Relaxed structures from a DFT study of C at the coincidence interface of Rh(111) with N-terminated WC-type TaN(0001)

They can include metastable forms and reference structures, such as a clean host or a free molecule. Learned potentials proposed many of the starting structures, and made any amorphous part.

A slab (CN52Rh96Ta39), relaxed in r2SCAN with the first 42 atoms held:
188
Lattice="10.7495 0 0 -5.3747 9.3093 0 0 0 33.78" pbc="T T F"
Ta 4.554 0.231 13.391
Ta 7.436 0.96 13.391
Ta -0.397 1.681 13.361
Ta 2.486 2.393 13.37
Ta 5.363 3.092 13.391
Ta 8.27 3.801 13.37
Ta 0.41 4.53 13.402
Ta 3.281 5.257 13.361
Ta 6.184 5.95 13.358
Ta -1.655 6.654 13.361
Ta 1.222 7.397 13.37
Ta 4.126 8.129 13.358
Ta -3.707 8.822 13.358
N 9.144 0.483 14.499
N 1.273 1.152 14.492
N 4.922 4.809 14.499
N -2.947 5.472 14.492
N 2.904 6.967 14.492
N 5.784 7.633 14.461
N -2.088 8.299 14.499
N 4.104 1.91 14.599
N 7.043 2.641 14.599
N -0.821 3.291 14.59
N 2.099 4.084 14.59
N -0.048 6.216 14.59
N 0.832 9.04 14.599
Rh 7.085 0.591 16.331
Rh 4.41 0.719 16.331
Rh 3.083 2.949 16.259
Rh 5.859 2.972 16.331
Rh 8.452 3.007 16.259
Rh 0.443 7.636 16.259
Rh 9.723 0.604 16.385
Rh 1.655 0.696 16.383
Rh 0.285 2.982 16.377
Rh 1.813 5.197 16.377
Rh 4.528 5.25 16.385
Rh -0.869 5.412 16.377
Rh 7.215 5.369 16.383
Rh 3.107 7.526 16.383
Rh 5.784 7.633 16.429
Rh -2.273 7.738 16.385
N 9.09 0.481 6.506
N 1.235 1.196 6.505
N 4.129 1.912 6.512
N 7.023 2.629 6.512
N -0.832 3.346 6.51
N 2.061 4.06 6.51
N 4.956 4.776 6.506
N -2.899 5.493 6.505
N -0.004 6.209 6.511
N 2.889 6.925 6.505
N 5.783 7.641 6.499
N -2.072 8.358 6.506
N 0.822 9.074 6.512
Ta 4.545 0.234 7.522
Ta 7.437 0.954 7.522
Ta -0.419 1.67 7.517
Ta 2.474 2.383 7.52
Ta 5.368 3.099 7.522
Ta 8.264 3.819 7.52
Ta 0.408 4.532 7.526
Ta 3.301 5.247 7.517
Ta 6.196 5.965 7.511
Ta -1.656 6.68 7.517
Ta 1.237 7.396 7.52
Ta 4.129 8.114 7.511
Ta -3.725 8.829 7.511
N 9.09 0.477 9.094
N 1.241 1.191 9.093
N 4.134 1.903 9.101
N 7.023 2.618 9.101
N -0.828 3.338 9.1
N 2.061 4.053 9.1
N 4.954 4.764 9.094
N -2.897 5.48 9.093
N -0.003 6.197 9.1
N 2.886 6.918 9.093
N 5.785 7.633 9.087
N -2.065 8.348 9.094
N 0.822 9.067 9.101
Ta 4.545 0.234 10.485
Ta 7.437 0.95 10.485
Ta -0.413 1.668 10.476
Ta 2.48 2.384 10.48
Ta 5.371 3.097 10.485
Ta 8.266 3.811 10.48
Ta 0.41 4.53 10.49
Ta 3.3 5.248 10.476
Ta 6.196 5.959 10.469
Ta -1.658 6.674 10.476
Ta 1.233 7.396 10.48
Ta 4.129 8.114 10.468
Ta -3.721 8.827 10.468
N 9.09 0.48 11.883
N 1.254 1.194 11.875
N 4.136 1.909 11.909
N 7.026 2.614 11.909
N -0.822 3.335 11.899
N 2.06 4.061 11.899
N 4.952 4.764 11.883
N -2.901 5.467 11.876
N -0.01 6.194 11.899
N 2.876 6.93 11.876
N 5.784 7.633 11.864
N -2.064 8.347 11.883
N 0.817 9.068 11.909
Rh 1.728 2.209 18.544
Rh 4.438 2.217 18.525
Rh 7.142 2.198 18.525
Rh -2.257 4.548 18.544
Rh 1.76 6.83 18.544
Rh 0.399 9.174 18.525
Rh -0.958 2.197 18.553
Rh 0.411 4.529 18.564
Rh 3.114 4.511 18.554
Rh 5.815 4.527 18.558
Rh 4.455 6.843 18.574
Rh -3.617 6.876 18.574
Rh -0.927 6.88 18.554
Rh -4.984 9.179 18.574
Rh -2.29 9.212 18.558
Rh 3.08 9.159 18.557
Rh 0.405 1.432 20.743
Rh 3.102 1.427 20.739
Rh 5.785 1.426 20.731
Rh 8.464 1.433 20.732
Rh 1.751 3.747 20.737
Rh 4.439 3.742 20.732
Rh 7.127 3.748 20.739
Rh -0.937 3.758 20.737
Rh -2.269 6.082 20.742
Rh 0.417 6.081 20.736
Rh 3.095 6.073 20.742
Rh -0.923 8.411 20.733
Rh 1.751 8.412 20.739
Rh 5.788 6.072 20.755
Rh -3.615 8.414 20.755
Rh 4.433 8.41 20.755
Rh 1.757 0.648 22.941
Rh 7.128 0.648 22.945
Rh 9.815 0.646 22.938
Rh 4.441 0.651 22.944
Rh 3.1 2.98 22.946
Rh 5.789 2.977 22.945
Rh 8.476 2.975 22.947
Rh 4.447 5.305 22.938
Rh 7.128 5.303 22.941
Rh -2.279 7.636 22.939
Rh 0.408 7.63 22.946
Rh 3.099 7.634 22.94
Rh 0.412 2.974 22.951
Rh -0.936 5.305 22.951
Rh 1.757 5.306 22.951
Rh 5.786 7.632 22.954
Rh -0.927 2.206 25.131
Rh 1.75 2.21 25.132
Rh 4.439 2.204 25.125
Rh 7.132 2.201 25.125
Rh -2.268 4.527 25.131
Rh 0.411 4.529 25.115
Rh 3.09 4.532 25.13
Rh 5.786 4.523 25.122
Rh -0.932 6.847 25.131
Rh 1.749 6.848 25.131
Rh -3.617 6.852 25.117
Rh 4.437 6.854 25.117
Rh -4.964 9.188 25.117
Rh -2.274 9.187 25.122
Rh 0.408 9.18 25.125
Rh 3.093 9.184 25.122
Rh 0.412 1.366 27.27
Rh 3.109 1.411 27.287
Rh 5.789 1.425 27.277
Rh 8.467 1.41 27.285
Rh 4.463 3.751 27.286
Rh 7.117 3.755 27.286
Rh -2.324 6.112 27.27
Rh 3.153 6.108 27.27
Rh 5.789 6.082 27.271
Rh -3.62 8.407 27.271
Rh -0.94 8.422 27.286
Rh 1.766 8.422 27.287
Rh 4.445 8.406 27.272
Rh -1.001 3.712 27.355
Rh 1.829 3.711 27.356
Rh 0.414 6.164 27.355
C 0.414 4.53 28.283

A slab (CN52Rh96Ta39), relaxed in r2SCAN with the first 42 atoms held:
188
Lattice="10.7495 0 0 -5.3747 9.3093 0 0 0 33.78" pbc="T T F"
Ta 4.554 0.231 13.391
Ta 7.436 0.96 13.391
Ta -0.397 1.681 13.361
Ta 2.486 2.393 13.37
Ta 5.363 3.092 13.391
Ta 8.27 3.801 13.37
Ta 0.41 4.53 13.402
Ta 3.281 5.257 13.361
Ta 6.184 5.95 13.358
Ta -1.655 6.654 13.361
Ta 1.222 7.397 13.37
Ta 4.126 8.129 13.358
Ta -3.707 8.822 13.358
N 9.144 0.483 14.499
N 1.273 1.152 14.492
N 4.922 4.809 14.499
N -2.947 5.472 14.492
N 2.904 6.967 14.492
N 5.784 7.633 14.461
N -2.088 8.299 14.499
N 4.104 1.91 14.599
N 7.043 2.641 14.599
N -0.821 3.291 14.59
N 2.099 4.084 14.59
N -0.048 6.216 14.59
N 0.832 9.04 14.599
Rh 7.085 0.591 16.331
Rh 4.41 0.719 16.331
Rh 3.083 2.949 16.259
Rh 5.859 2.972 16.331
Rh 8.452 3.007 16.259
Rh 0.443 7.636 16.259
Rh 9.723 0.604 16.385
Rh 1.655 0.696 16.383
Rh 0.285 2.982 16.377
Rh 1.813 5.197 16.377
Rh 4.528 5.25 16.385
Rh -0.869 5.412 16.377
Rh 7.215 5.369 16.383
Rh 3.107 7.526 16.383
Rh 5.784 7.633 16.429
Rh -2.273 7.738 16.385
N 9.09 0.481 6.506
N 1.235 1.196 6.505
N 4.129 1.912 6.512
N 7.023 2.629 6.512
N -0.832 3.346 6.51
N 2.061 4.06 6.511
N 4.956 4.776 6.507
N -2.899 5.494 6.505
N -0.004 6.209 6.511
N 2.889 6.925 6.505
N 5.783 7.641 6.499
N -2.072 8.358 6.506
N 0.822 9.074 6.512
Ta 4.545 0.235 7.523
Ta 7.437 0.954 7.522
Ta -0.419 1.671 7.517
Ta 2.474 2.383 7.52
Ta 5.368 3.099 7.523
Ta 8.264 3.819 7.52
Ta 0.408 4.532 7.526
Ta 3.301 5.247 7.517
Ta 6.196 5.965 7.511
Ta -1.656 6.68 7.517
Ta 1.237 7.396 7.52
Ta 4.13 8.114 7.511
Ta -3.725 8.829 7.511
N 9.09 0.477 9.094
N 1.241 1.191 9.093
N 4.134 1.904 9.101
N 7.023 2.618 9.101
N -0.828 3.338 9.1
N 2.061 4.053 9.1
N 4.954 4.764 9.094
N -2.897 5.48 9.093
N -0.003 6.198 9.1
N 2.886 6.918 9.093
N 5.785 7.633 9.087
N -2.065 8.348 9.094
N 0.822 9.067 9.101
Ta 4.545 0.234 10.485
Ta 7.437 0.95 10.485
Ta -0.413 1.668 10.476
Ta 2.48 2.384 10.48
Ta 5.371 3.097 10.485
Ta 8.266 3.811 10.48
Ta 0.41 4.53 10.49
Ta 3.3 5.248 10.476
Ta 6.196 5.959 10.469
Ta -1.658 6.674 10.476
Ta 1.233 7.396 10.48
Ta 4.129 8.114 10.468
Ta -3.721 8.827 10.468
N 9.09 0.48 11.883
N 1.254 1.194 11.875
N 4.136 1.909 11.909
N 7.026 2.614 11.909
N -0.822 3.335 11.899
N 2.061 4.061 11.899
N 4.952 4.764 11.883
N -2.901 5.467 11.876
N -0.01 6.194 11.899
N 2.876 6.93 11.876
N 5.785 7.633 11.864
N -2.064 8.347 11.883
N 0.817 9.068 11.909
Rh 1.728 2.209 18.542
Rh 4.438 2.216 18.526
Rh 7.143 2.196 18.526
Rh -2.257 4.547 18.544
Rh 1.76 6.83 18.544
Rh 0.401 9.172 18.526
Rh -0.958 2.197 18.554
Rh 0.41 4.529 18.565
Rh 3.115 4.511 18.552
Rh 5.816 4.527 18.557
Rh 4.453 6.845 18.575
Rh -3.613 6.873 18.573
Rh -0.927 6.88 18.553
Rh -4.986 9.179 18.575
Rh -2.291 9.211 18.558
Rh 3.083 9.157 18.561
Rh 0.408 1.434 20.742
Rh 3.102 1.424 20.738
Rh 5.784 1.425 20.729
Rh 8.462 1.436 20.734
Rh 1.752 3.745 20.735
Rh 4.44 3.742 20.732
Rh 7.127 3.749 20.739
Rh -0.937 3.76 20.738
Rh -2.268 6.081 20.745
Rh 0.415 6.078 20.738
Rh 3.095 6.068 20.742
Rh -0.924 8.41 20.733
Rh 1.746 8.409 20.74
Rh 5.792 6.067 20.754
Rh -3.61 8.411 20.754
Rh 4.436 8.408 20.755
Rh 4.441 0.648 22.943
Rh 7.129 0.646 22.941
Rh 9.818 0.64 22.926
Rh 1.755 0.651 22.946
Rh 3.099 2.979 22.944
Rh 5.79 2.976 22.942
Rh 8.479 2.97 22.948
Rh 4.442 5.304 22.943
Rh -2.28 7.627 22.949
Rh 0.411 7.627 22.949
Rh 3.104 7.632 22.927
Rh 5.779 7.635 22.931
Rh 0.41 2.975 22.955
Rh -0.931 5.3 22.96
Rh 1.754 5.306 22.955
Rh 7.132 5.305 22.951
Rh -0.933 2.203 25.13
Rh 1.751 2.203 25.124
Rh 4.444 2.2 25.114
Rh 7.135 2.197 25.121
Rh -2.271 4.525 25.136
Rh 0.405 4.531 25.137
Rh 3.094 4.531 25.124
Rh 5.79 4.529 25.121
Rh -3.615 6.849 25.13
Rh -0.934 6.847 25.135
Rh 1.748 6.853 25.13
Rh 4.44 6.857 25.115
Rh -4.967 9.181 25.115
Rh -2.278 9.176 25.121
Rh 0.41 9.176 25.123
Rh 3.099 9.179 25.114
Rh 0.417 1.415 27.277
Rh 3.098 1.422 27.273
Rh 5.791 1.422 27.274
Rh 8.471 1.414 27.275
Rh 1.811 3.718 27.28
Rh 7.08 3.72 27.276
Rh 4.444 3.752 27.273
Rh 3.112 6.077 27.277
Rh 5.78 6.079 27.274
Rh -3.623 8.412 27.275
Rh 1.763 8.413 27.276
Rh 4.446 8.404 27.266
Rh -0.929 8.468 27.277
Rh -0.931 3.652 27.41
Rh -2.358 6.127 27.411
Rh 0.501 6.128 27.409
C -0.926 5.303 28.29

A slab (CN52Rh96Ta39), relaxed in r2SCAN with the first 42 atoms held:
188
Lattice="10.7495 0 0 -5.3747 9.3093 0 0 0 33.78" pbc="T T F"
Ta 4.554 0.231 13.391
Ta 7.436 0.96 13.391
Ta -0.397 1.681 13.361
Ta 2.486 2.393 13.37
Ta 5.363 3.092 13.391
Ta 8.27 3.801 13.37
Ta 0.41 4.53 13.402
Ta 3.281 5.257 13.361
Ta 6.184 5.95 13.358
Ta -1.655 6.654 13.361
Ta 1.222 7.397 13.37
Ta 4.126 8.129 13.358
Ta -3.707 8.822 13.358
N 9.144 0.483 14.499
N 1.273 1.152 14.492
N 4.922 4.809 14.499
N -2.947 5.472 14.492
N 2.904 6.967 14.492
N 5.784 7.633 14.461
N -2.088 8.299 14.499
N 4.104 1.91 14.599
N 7.043 2.641 14.599
N -0.821 3.291 14.59
N 2.099 4.084 14.59
N -0.048 6.216 14.59
N 0.832 9.04 14.599
Rh 7.085 0.591 16.331
Rh 4.41 0.719 16.331
Rh 3.083 2.949 16.259
Rh 5.859 2.972 16.331
Rh 8.452 3.007 16.259
Rh 0.443 7.636 16.259
Rh 9.723 0.604 16.385
Rh 1.655 0.696 16.383
Rh 0.285 2.982 16.377
Rh 1.813 5.197 16.377
Rh 4.528 5.25 16.385
Rh -0.869 5.412 16.377
Rh 7.215 5.369 16.383
Rh 3.107 7.526 16.383
Rh 5.784 7.633 16.429
Rh -2.273 7.738 16.385
C 4.331 1.737 5.012
N 4.086 1.925 6.175
N 9.119 0.469 6.497
N 1.263 1.166 6.495
N 7.017 2.606 6.504
N -0.851 3.346 6.532
N 2.083 4.05 6.503
N 4.919 4.755 6.492
N -2.886 5.504 6.524
N 0.002 6.179 6.529
N 2.88 6.943 6.493
N 5.764 7.612 6.486
N -2.083 8.364 6.495
N 0.837 9.098 6.5
Ta 7.451 0.953 7.474
Ta -0.387 1.692 7.526
Ta 8.228 3.821 7.534
Ta 0.427 4.494 7.541
Ta 3.296 5.253 7.463
Ta 6.202 5.919 7.517
Ta -1.629 6.709 7.531
Ta 1.203 7.408 7.526
Ta 4.131 8.11 7.492
Ta -3.73 8.814 7.454
Ta 4.563 0.177 7.581
Ta 2.42 2.392 7.592
Ta 5.412 3.137 7.585
N 4.131 1.905 9.018
N 9.086 0.478 9.085
N 1.224 1.219 9.104
N 7.02 2.65 9.11
N -0.827 3.335 9.117
N 2.035 4.035 9.111
N 4.986 4.762 9.101
N -2.9 5.48 9.109
N -0.002 6.201 9.115
N 2.888 6.917 9.083
N 5.788 7.635 9.075
N -2.034 8.336 9.103
N 0.805 9.044 9.108
Ta 4.546 0.235 10.483
Ta 7.433 0.951 10.475
Ta -0.42 1.667 10.481
Ta 2.48 2.383 10.482
Ta 5.369 3.097 10.484
Ta 8.268 3.812 10.488
Ta 0.407 4.531 10.498
Ta 3.302 5.245 10.465
Ta 6.198 5.964 10.472
Ta -1.657 6.672 10.483
Ta 1.237 7.392 10.484
Ta 4.129 8.114 10.461
Ta -3.718 8.831 10.456
N 9.085 0.476 11.881
N 1.255 1.192 11.875
N 4.136 1.908 11.913
N 7.024 2.612 11.909
N -0.821 3.333 11.904
N 2.063 4.061 11.899
N 4.95 4.764 11.881
N -2.904 5.467 11.881
N -0.008 6.196 11.904
N 2.881 6.927 11.873
N 5.785 7.639 11.861
N -2.065 8.35 11.882
N 0.817 9.069 11.908
Rh 1.729 2.21 18.544
Rh 4.439 2.217 18.527
Rh 7.142 2.198 18.527
Rh -2.257 4.548 18.543
Rh 1.76 6.831 18.543
Rh 0.4 9.174 18.527
Rh -0.958 2.197 18.552
Rh 0.411 4.53 18.564
Rh 3.116 4.511 18.553
Rh 5.816 4.527 18.558
Rh 4.453 6.842 18.571
Rh -3.614 6.875 18.572
Rh -0.927 6.882 18.553
Rh -4.983 9.182 18.572
Rh -2.29 9.213 18.558
Rh 3.08 9.159 18.558
Rh 0.405 1.429 20.742
Rh 3.101 1.425 20.74
Rh 5.785 1.426 20.732
Rh 8.466 1.432 20.734
Rh 1.752 3.747 20.735
Rh 4.44 3.745 20.734
Rh -0.937 3.759 20.735
Rh 7.127 3.751 20.74
Rh -2.271 6.084 20.742
Rh 0.417 6.081 20.735
Rh 3.098 6.075 20.742
Rh -0.925 8.411 20.734
Rh 1.754 8.411 20.74
Rh 5.788 6.075 20.753
Rh -3.617 8.413 20.753
Rh 4.436 8.409 20.753
Rh 7.129 0.648 22.944
Rh 1.755 0.654 22.947
Rh 4.441 0.652 22.944
Rh 9.818 0.651 22.945
Rh 3.1 2.981 22.945
Rh 5.789 2.978 22.944
Rh 8.476 2.975 22.945
Rh 4.442 5.306 22.945
Rh 7.133 5.304 22.947
Rh -2.276 7.631 22.945
Rh 0.409 7.631 22.945
Rh 3.097 7.63 22.946
Rh 5.787 7.633 22.949
Rh 0.413 2.98 22.951
Rh -0.931 5.303 22.951
Rh 1.753 5.305 22.951
Rh -0.934 2.201 25.126
Rh 1.756 2.203 25.127
Rh 4.442 2.203 25.125
Rh 7.128 2.2 25.125
Rh -2.277 4.526 25.126
Rh 0.41 4.529 25.128
Rh 3.098 4.529 25.126
Rh 5.785 4.527 25.124
Rh -3.62 6.855 25.125
Rh -0.935 6.857 25.126
Rh 1.751 6.858 25.126
Rh 4.44 6.856 25.125
Rh -4.964 9.185 25.126
Rh -2.276 9.185 25.125
Rh 0.408 9.184 25.125
Rh 3.096 9.184 25.124
Rh 0.413 1.425 27.279
Rh 3.1 1.426 27.278
Rh 5.789 1.425 27.278
Rh 8.476 1.426 27.278
Rh -0.93 3.754 27.28
Rh 1.756 3.753 27.28
Rh 4.444 3.753 27.277
Rh 7.133 3.754 27.278
Rh -2.274 6.081 27.279
Rh 0.415 6.08 27.28
Rh 3.102 6.08 27.279
Rh 5.789 6.081 27.277
Rh -3.618 8.407 27.277
Rh -0.929 8.407 27.278
Rh 1.758 8.406 27.278
Rh 4.446 8.407 27.277

A slab (CN52Rh95Ta39), relaxed in r2SCAN with the first 42 atoms held:
187
Lattice="10.7495 0 0 -5.3747 9.3093 0 0 0 33.78" pbc="T T F"
Ta 4.554 0.231 13.391
Ta 7.436 0.96 13.391
Ta -0.397 1.681 13.361
Ta 2.486 2.393 13.37
Ta 5.363 3.092 13.391
Ta 8.27 3.801 13.37
Ta 0.41 4.53 13.402
Ta 3.281 5.257 13.361
Ta 6.184 5.95 13.358
Ta -1.655 6.654 13.361
Ta 1.222 7.397 13.37
Ta 4.126 8.129 13.358
Ta -3.707 8.822 13.358
N 9.144 0.483 14.499
N 1.273 1.152 14.492
N 4.922 4.809 14.499
N -2.947 5.472 14.492
N 2.904 6.967 14.492
N 5.784 7.633 14.461
N -2.088 8.299 14.499
N 4.104 1.91 14.599
N 7.043 2.641 14.599
N -0.821 3.291 14.59
N 2.099 4.084 14.59
N -0.048 6.216 14.59
N 0.832 9.04 14.599
Rh 7.085 0.591 16.331
Rh 4.41 0.719 16.331
Rh 3.083 2.949 16.259
Rh 5.859 2.972 16.331
Rh 8.452 3.007 16.259
Rh 0.443 7.636 16.259
Rh 9.723 0.604 16.385
Rh 1.655 0.696 16.383
Rh 0.285 2.982 16.377
Rh 1.813 5.197 16.377
Rh 4.528 5.25 16.385
Rh -0.869 5.412 16.377
Rh 7.215 5.369 16.383
Rh 3.107 7.526 16.383
Rh 5.784 7.633 16.429
Rh -2.273 7.738 16.385
N 9.09 0.481 6.506
N 1.235 1.196 6.505
N 4.129 1.912 6.512
N 7.023 2.629 6.512
N -0.832 3.346 6.511
N 2.061 4.061 6.511
N 4.956 4.776 6.507
N -2.9 5.494 6.505
N -0.005 6.209 6.511
N 2.889 6.925 6.505
N 5.783 7.641 6.499
N -2.072 8.358 6.507
N 0.822 9.074 6.512
Ta 4.545 0.235 7.523
Ta 7.437 0.954 7.522
Ta -0.419 1.67 7.517
Ta 2.474 2.383 7.52
Ta 5.368 3.099 7.523
Ta 8.264 3.819 7.52
Ta 0.408 4.532 7.526
Ta 3.301 5.247 7.517
Ta 6.196 5.965 7.511
Ta -1.657 6.68 7.517
Ta 1.237 7.396 7.52
Ta 4.13 8.114 7.511
Ta -3.725 8.829 7.511
N 9.09 0.477 9.094
N 1.241 1.191 9.093
N 4.134 1.904 9.101
N 7.023 2.618 9.101
N -0.828 3.338 9.1
N 2.061 4.053 9.1
N 4.954 4.764 9.094
N -2.897 5.48 9.093
N -0.003 6.197 9.1
N 2.886 6.918 9.093
N 5.785 7.633 9.087
N -2.065 8.348 9.094
N 0.822 9.067 9.101
Ta 4.545 0.234 10.485
Ta 7.437 0.95 10.485
Ta -0.413 1.668 10.476
Ta 2.48 2.384 10.48
Ta 5.371 3.097 10.485
Ta 8.266 3.811 10.48
Ta 0.41 4.53 10.49
Ta 3.3 5.248 10.476
Ta 6.196 5.959 10.469
Ta -1.657 6.674 10.476
Ta 1.233 7.396 10.48
Ta 4.128 8.114 10.469
Ta -3.721 8.827 10.468
N 9.09 0.48 11.883
N 1.254 1.194 11.875
N 4.136 1.909 11.909
N 7.026 2.614 11.909
N -0.822 3.335 11.899
N 2.061 4.061 11.899
N 4.952 4.764 11.883
N -2.901 5.467 11.876
N -0.01 6.194 11.899
N 2.876 6.93 11.876
N 5.784 7.633 11.864
N -2.064 8.347 11.883
N 0.817 9.068 11.909
Rh 1.729 2.215 18.543
Rh 4.438 2.221 18.527
Rh 7.141 2.202 18.54
Rh -2.256 4.553 18.544
Rh 1.761 6.835 18.542
Rh -0.926 6.886 18.549
Rh 0.401 9.179 18.528
Rh -0.959 2.201 18.553
Rh 0.411 4.534 18.564
Rh 3.116 4.516 18.553
Rh 5.815 4.531 18.559
Rh 4.452 6.845 18.571
Rh -3.613 6.879 18.57
Rh -4.981 9.185 18.572
Rh -2.289 9.217 18.557
Rh 3.081 9.164 18.559
Rh 0.41 1.436 20.742
Rh 3.099 1.434 20.739
Rh 5.783 1.432 20.736
Rh 8.472 1.436 20.744
Rh -0.935 3.765 20.736
Rh 1.752 3.754 20.736
Rh 4.439 3.753 20.734
Rh 7.126 3.759 20.743
Rh -2.271 6.091 20.737
Rh 0.42 6.087 20.733
Rh 3.099 6.082 20.742
Rh -0.924 8.418 20.729
Rh 1.755 8.417 20.74
Rh 5.787 6.084 20.752
Rh -3.618 8.421 20.754
Rh 4.439 8.412 20.754
Rh 4.448 0.659 22.934
Rh 9.813 0.664 22.934
Rh 0.416 2.988 22.95
Rh 3.099 2.988 22.944
Rh -0.939 5.306 22.945
Rh 4.444 5.318 22.944
Rh 7.139 5.307 22.937
Rh -2.277 7.642 22.915
Rh 3.099 7.638 22.945
Rh 0.41 7.651 22.939
Rh 1.751 0.657 22.953
Rh 7.13 0.659 22.951
Rh 5.783 2.991 22.951
Rh 8.477 2.983 22.951
Rh 1.753 5.315 22.951
Rh 5.79 7.648 22.955
Rh -0.931 2.203 25.118
Rh 1.751 2.209 25.139
Rh 4.439 2.205 25.117
Rh 7.131 2.209 25.124
Rh -2.281 4.518 25.126
Rh 0.407 4.54 25.137
Rh 3.099 4.541 25.118
Rh 5.792 4.546 25.116
Rh -0.892 6.844 25.102
Rh 1.751 6.873 25.135
Rh 4.443 6.877 25.136
Rh 0.423 9.21 25.126
Rh 3.105 9.198 25.117
Rh -3.662 6.876 25.158
Rh -4.971 9.201 25.157
Rh -2.306 9.229 25.158
C -2.247 7.629 26.375
Rh 8.483 1.436 27.277
Rh 0.402 1.459 27.265
Rh 3.121 1.518 27.289
Rh 5.79 1.452 27.276
Rh -0.913 3.749 27.282
Rh 1.754 3.765 27.291
Rh 4.445 3.766 27.28
Rh 7.123 3.757 27.277
Rh 5.733 6.038 27.285
Rh 0.456 6.068 27.314
Rh 3.103 6.096 27.289
Rh 1.781 8.412 27.282
Rh 4.421 8.42 27.265
Rh -2.284 5.995 27.422
Rh -0.849 8.479 27.421
